Relaxed structures from a DFT study of MeSH adsorbed on bare NiAl(110)

They can include metastable forms and reference structures, such as a clean host or a free molecule. Learned potentials proposed many of the starting structures, and made any amorphous part.

A slab (Al32CH4Ni32S), relaxed in r2SCAN+rVV10 with the first 32 atoms held:
70
Lattice="11.4299 0 0 -5.7149 8.0822 0 0 0 27" pbc="T T F"
Al 1.429 0 5
Al 4.286 0 5
Al 7.144 0 5
Al 10.001 0 5
Ni 0 2.021 5
Ni 2.857 2.021 5
Ni 5.715 2.021 5
Ni 8.572 2.021 5
Al -1.429 4.041 5
Al 1.429 4.041 5
Al 4.286 4.041 5
Al 7.144 4.041 5
Ni -2.857 6.062 5
Ni 0 6.062 5
Ni 2.857 6.062 5
Ni 5.715 6.062 5
Ni 0 0 7.021
Ni 2.857 0 7.021
Ni 5.715 0 7.021
Ni 8.572 0 7.021
Al -1.429 2.021 7.021
Al 1.429 2.021 7.021
Al 4.286 2.021 7.021
Al 7.144 2.021 7.021
Ni -2.857 4.041 7.021
Ni 0 4.041 7.021
Ni 2.857 4.041 7.021
Ni 5.715 4.041 7.021
Al -4.286 6.062 7.021
Al -1.429 6.062 7.021
Al 1.429 6.062 7.021
Al 4.286 6.062 7.021
Al 1.432 0.002 9.034
Al 7.139 0.002 9.033
Ni -0.015 2.021 9.042
Ni 2.858 2.02 9.01
Ni 5.714 2.02 9.01
Ni 8.588 2.021 9.039
Al -1.43 4.046 9.043
Al 1.432 4.038 9.034
Al 4.288 4.041 9.043
Al 7.141 4.04 9.033
Ni -2.86 6.064 9.011
Ni 0 6.063 9.008
Ni 2.856 6.061 9.009
Ni 5.72 6.06 9.012
Al -1.43 8.081 9.043
Al 4.287 8.077 9.042
Ni 0.007 4.042 10.93
Ni 2.857 4.041 10.946
Ni 5.718 4.041 10.947
Ni 8.561 4.039 10.934
Ni -5.706 8.076 10.934
Ni -2.857 8.076 10.946
Ni 0.001 8.075 10.947
Ni 2.847 8.075 10.931
Al 1.444 2.015 11.122
Al 4.286 2.018 11.132
Al 7.129 2.017 11.115
Al -4.285 6.059 11.144
Al -1.431 6.053 11.139
Al 1.427 6.057 11.135
Al 4.288 6.062 11.131
Al 10.003 2.011 11.262
S -1.338 2.184 13.801
H 8.514 0.354 13.887
H 8.994 2.955 13.925
H 4.461 7.967 14.293
C 9.403 0.636 14.45
H 9.194 0.746 15.512

A slab (Al32CH4Ni32S), relaxed in r2SCAN+rVV10 with the first 32 atoms held:
70
Lattice="11.4299 0 0 -5.7149 8.0822 0 0 0 27" pbc="T T F"
Al 1.429 0 5
Al 4.286 0 5
Al 7.144 0 5
Al 10.001 0 5
Ni 0 2.021 5
Ni 2.857 2.021 5
Ni 5.715 2.021 5
Ni 8.572 2.021 5
Al -1.429 4.041 5
Al 1.429 4.041 5
Al 4.286 4.041 5
Al 7.144 4.041 5
Ni -2.857 6.062 5
Ni 0 6.062 5
Ni 2.857 6.062 5
Ni 5.715 6.062 5
Ni 0 0 7.021
Ni 2.857 0 7.021
Ni 5.715 0 7.021
Ni 8.572 0 7.021
Al -1.429 2.021 7.021
Al 1.429 2.021 7.021
Al 4.286 2.021 7.021
Al 7.144 2.021 7.021
Ni -2.857 4.041 7.021
Ni 0 4.041 7.021
Ni 2.857 4.041 7.021
Ni 5.715 4.041 7.021
Al -4.286 6.062 7.021
Al -1.429 6.062 7.021
Al 1.429 6.062 7.021
Al 4.286 6.062 7.021
Al 4.291 0.002 9.033
Ni -0.009 2.027 9.001
Ni 2.857 2.028 9.037
Ni 5.727 2.028 9.002
Ni 8.571 2.013 9.018
Al -1.438 4.041 9.034
Al 7.151 4.042 9.038
Ni -2.854 6.069 9.02
Ni -0.01 6.055 9.003
Ni 2.857 6.051 9.047
Ni 5.721 6.054 9.001
Al -4.288 8.08 9.034
Al 1.425 8.079 9.034
Al 4.286 8.079 9.035
Al 1.45 4.042 9.082
Al 4.264 4.041 9.086
Ni 2.858 0.008 10.945
Ni 5.715 0.002 10.946
Ni -0.04 4.035 10.936
Ni 5.752 4.043 10.946
Ni 2.859 8.068 10.945
Ni 5.715 8.079 10.947
Ni -2.857 4.04 10.956
Al 1.395 1.988 11.077
Al 4.325 1.995 11.074
Al 7.148 2.01 11.147
Al 9.994 2.01 11.144
Al -4.277 6.067 11.142
Al 1.385 6.088 11.09
Al 4.322 6.08 11.094
Ni 2.851 4.019 11.192
Al -1.429 6.069 11.151
S 2.695 4.133 13.423
H 1.625 3.406 13.809
H 3.911 2.12 14.033
H 4.908 3.594 14.046
C 3.945 3.169 14.327
H 3.775 3.283 15.396

A slab (Al32CH4Ni32S), relaxed in r2SCAN+rVV10 with the first 32 atoms held:
70
Lattice="11.4299 0 0 -5.7149 8.0822 0 0 0 27" pbc="T T F"
Al 1.429 0 5
Al 4.286 0 5
Al 7.144 0 5
Al 10.001 0 5
Ni 0 2.021 5
Ni 2.857 2.021 5
Ni 5.715 2.021 5
Ni 8.572 2.021 5
Al -1.429 4.041 5
Al 1.429 4.041 5
Al 4.286 4.041 5
Al 7.144 4.041 5
Ni -2.857 6.062 5
Ni 0 6.062 5
Ni 2.857 6.062 5
Ni 5.715 6.062 5
Ni 0 0 7.021
Ni 2.857 0 7.021
Ni 5.715 0 7.021
Ni 8.572 0 7.021
Al -1.429 2.021 7.021
Al 1.429 2.021 7.021
Al 4.286 2.021 7.021
Al 7.144 2.021 7.021
Ni -2.857 4.041 7.021
Ni 0 4.041 7.021
Ni 2.857 4.041 7.021
Ni 5.715 4.041 7.021
Al -4.286 6.062 7.021
Al -1.429 6.062 7.021
Al 1.429 6.062 7.021
Al 4.286 6.062 7.021
Al 4.287 0.001 9.042
Al 10.001 0.005 9.041
Ni 0.002 2.021 9.011
Ni 2.856 2.018 9.008
Ni 5.717 2.019 9.01
Ni 8.57 2.021 9.012
Al -1.429 4.04 9.043
Al 1.425 4.043 9.033
Al 4.286 4.036 9.043
Al 7.147 4.043 9.033
Ni -2.857 6.062 9.01
Ni -0.002 6.062 9.009
Ni 2.873 6.061 9.039
Ni 5.7 6.061 9.041
Al -4.283 8.08 9.036
Al 1.425 8.081 9.033
Ni 0.006 0.005 10.935
Ni 2.859 0.005 10.947
Ni 5.715 0.006 10.946
Ni 8.563 0.006 10.932
Ni -2.858 4.041 10.945
Ni 0.003 4.039 10.948
Ni 2.845 4.042 10.933
Ni 5.724 4.041 10.929
Al 1.43 2.021 11.139
Al 4.288 2.029 11.137
Al 7.142 2.024 11.14
Al 10 2.019 11.135
Al -4.272 6.064 11.123
Al -1.429 6.063 11.133
Al 1.413 6.066 11.111
Al 4.287 6.071 11.262
S 4.348 5.867 13.805
H 3.319 5.001 13.885
H 2.63 7.569 13.874
H 9.942 0.063 14.386
C 3.51 7.331 14.473
H 3.255 7.162 15.517

A slab (Al32CH4Ni32S), relaxed in rev-vdW-DF2 with the first 32 atoms held:
70
Lattice="11.5225 0 0 -5.7612 8.1476 0 0 0 27.2187" pbc="T T F"
Al 1.441 0 5.04
Al 4.321 0 5.04
Al 7.202 0 5.04
Al 10.082 0 5.04
Ni 0 2.037 5.04
Ni 2.88 2.037 5.04
Ni 5.761 2.037 5.04
Ni 8.641 2.037 5.04
Al -1.441 4.074 5.04
Al 1.441 4.074 5.04
Al 4.321 4.074 5.04
Al 7.202 4.074 5.04
Ni -2.88 6.111 5.04
Ni 0 6.111 5.04
Ni 2.88 6.111 5.04
Ni 5.761 6.111 5.04
Ni 0 0 7.078
Ni 2.88 0 7.078
Ni 5.761 0 7.078
Ni 8.641 0 7.078
Al -1.441 2.037 7.078
Al 1.441 2.037 7.078
Al 4.321 2.037 7.078
Al 7.202 2.037 7.078
Ni -2.88 4.074 7.078
Ni 0 4.074 7.078
Ni 2.88 4.074 7.078
Ni 5.761 4.074 7.078
Al -4.321 6.111 7.078
Al -1.441 6.111 7.078
Al 1.441 6.111 7.078
Al 4.321 6.111 7.078
Al 1.442 0.001 9.11
Al 4.325 0.004 9.111
Al 7.196 0 9.109
Al 10.083 0 9.108
Ni -0.006 2.044 9.067
Ni 2.883 2.048 9.119
Ni 5.768 2.044 9.073
Ni 8.639 2.029 9.088
Al -1.45 4.073 9.109
Al 7.209 4.073 9.111
Ni -2.876 6.118 9.087
Ni -0.011 6.103 9.072
Ni 2.878 6.1 9.109
Ni 5.77 6.104 9.068
Al 1.462 4.074 9.158
Al 4.301 4.073 9.161
Ni 2.883 0.013 11.038
Ni 5.762 0.002 11.043
Ni -2.882 4.075 11.047
Ni -0.041 4.069 11.028
Ni 5.801 4.079 11.036
Ni -5.761 8.146 11.037
Ni 2.881 8.141 11.038
Al 1.403 2.01 11.184
Al 4.363 2.018 11.197
Al 7.204 2.031 11.249
Al 10.074 2.029 11.245
Al -4.309 6.121 11.241
Al 1.402 6.141 11.18
Al 4.354 6.138 11.17
Ni 2.882 4.097 11.271
Al -1.441 6.119 11.252
S 2.711 3.963 13.532
H 1.731 4.825 13.927
H 4.995 4.258 14.123
H 4.153 5.838 14.15
C 4.081 4.779 14.432
H 3.92 4.667 15.512

A slab (Al32CH4Ni32S), relaxed in vdW-DF2 with the first 32 atoms held:
70
Lattice="11.7522 0 0 -5.8761 8.3101 0 0 0 27.7614" pbc="T T F"
Al 1.469 0 5.141
Al 4.407 0 5.141
Al 7.346 0 5.141
Al 10.283 0 5.141
Ni 0 2.078 5.141
Ni 2.938 2.078 5.141
Ni 5.876 2.078 5.141
Ni 8.814 2.078 5.141
Al -1.469 4.155 5.141
Al 1.469 4.155 5.141
Al 4.407 4.155 5.141
Al 7.346 4.155 5.141
Ni -2.938 6.233 5.141
Ni 0 6.233 5.141
Ni 2.938 6.233 5.141
Ni 5.876 6.233 5.141
Ni 0 0 7.219
Ni 2.938 0 7.219
Ni 5.876 0 7.219
Ni 8.814 0 7.219
Al -1.469 2.078 7.219
Al 1.469 2.078 7.219
Al 4.407 2.078 7.219
Al 7.346 2.078 7.219
Ni -2.938 4.155 7.219
Ni 0 4.155 7.219
Ni 2.938 4.155 7.219
Ni 5.876 4.155 7.219
Al -4.407 6.233 7.219
Al -1.469 6.233 7.219
Al 1.469 6.233 7.219
Al 4.407 6.233 7.219
Ni 0 2.086 9.237
Ni 5.878 2.084 9.24
Ni -0.004 6.223 9.24
Ni 5.878 6.222 9.237
Al 4.412 -0.001 9.303
Al 7.34 0.001 9.303
Al 10.284 0.002 9.301
Ni 2.94 2.083 9.278
Ni 8.811 2.071 9.256
Al -1.476 4.154 9.303
Al 7.352 4.154 9.303
Ni -2.935 6.237 9.255
Ni 2.936 6.224 9.273
Al -4.408 8.308 9.302
Al 1.499 4.154 9.369
Al 4.378 4.152 9.369
Ni 2.939 0.01 11.274
Ni 5.877 -0.001 11.279
Ni -0.043 4.149 11.272
Ni 5.919 4.158 11.275
Ni 8.813 4.154 11.284
Ni 2.938 8.302 11.275
Ni 5.875 8.307 11.276
Al 1.431 2.051 11.413
Al 4.45 2.056 11.425
Al 1.428 6.259 11.413
Al 4.441 6.257 11.4
Al 7.348 2.069 11.481
Al 10.273 2.068 11.476
Ni 2.942 4.171 11.537
Al -4.395 6.241 11.473
Al -1.471 6.24 11.483
S 2.807 4.024 14.026
H 1.849 4.909 14.394
H 5.117 4.327 14.596
H 4.295 5.905 14.574
C 4.22 4.867 14.893
H 4.073 4.797 15.968

A slab (Al32CH4Ni32S), relaxed in RPBE with the first 32 atoms held:
70
Lattice="11.6665 0 0 -5.8332 8.2494 0 0 0 27.5589" pbc="T T F"
Al 1.459 0 5.104
Al 4.375 0 5.104
Al 7.292 0 5.104
Al 10.208 0 5.104
Ni 0 2.063 5.104
Ni 2.916 2.063 5.104
Ni 5.833 2.063 5.104
Ni 8.749 2.063 5.104
Al -1.459 4.125 5.104
Al 1.459 4.125 5.104
Al 4.375 4.125 5.104
Al 7.292 4.125 5.104
Ni -2.916 6.188 5.104
Ni 0 6.188 5.104
Ni 2.916 6.188 5.104
Ni 5.833 6.188 5.104
Ni 0 0 7.166
Ni 2.916 0 7.166
Ni 5.833 0 7.166
Ni 8.749 0 7.166
Al -1.459 2.063 7.166
Al 1.459 2.063 7.166
Al 4.375 2.063 7.166
Al 7.292 2.063 7.166
Ni -2.916 4.125 7.166
Ni 0 4.125 7.166
Ni 2.916 4.125 7.166
Ni 5.833 4.125 7.166
Al -4.375 6.188 7.166
Al -1.459 6.188 7.166
Al 1.459 6.188 7.166
Al 4.375 6.188 7.166
Al 1.457 0.001 9.228
Al 4.381 0.003 9.229
Al 7.286 0 9.228
Al 10.21 0 9.227
Ni -0.003 2.071 9.179
Ni 2.918 2.069 9.223
Ni 5.838 2.071 9.183
Ni 8.747 2.055 9.196
Al -1.468 4.124 9.227
Al 7.299 4.125 9.229
Ni -2.913 6.194 9.195
Ni -0.008 6.178 9.182
Ni 2.915 6.179 9.217
Ni 5.838 6.178 9.18
Al 1.484 4.125 9.286
Al 4.35 4.124 9.288
Ni 2.919 0.015 11.185
Ni 5.834 0.002 11.192
Ni -2.917 4.125 11.197
Ni -0.045 4.121 11.179
Ni 5.877 4.13 11.185
Ni 2.917 8.24 11.186
Ni 5.833 8.248 11.188
Al 1.422 2.04 11.309
Al 4.416 2.046 11.319
Al 1.42 6.213 11.306
Al 4.408 6.209 11.302
Al 7.296 2.054 11.366
Al 10.199 2.054 11.36
Al -4.362 6.198 11.357
Al -1.461 6.197 11.368
Ni 2.916 4.143 11.466
S 2.729 3.979 13.776
H 1.716 4.803 14.146
H 4.981 4.314 14.502
H 4.114 5.88 14.478
C 4.043 4.822 14.753
H 3.821 4.703 15.82
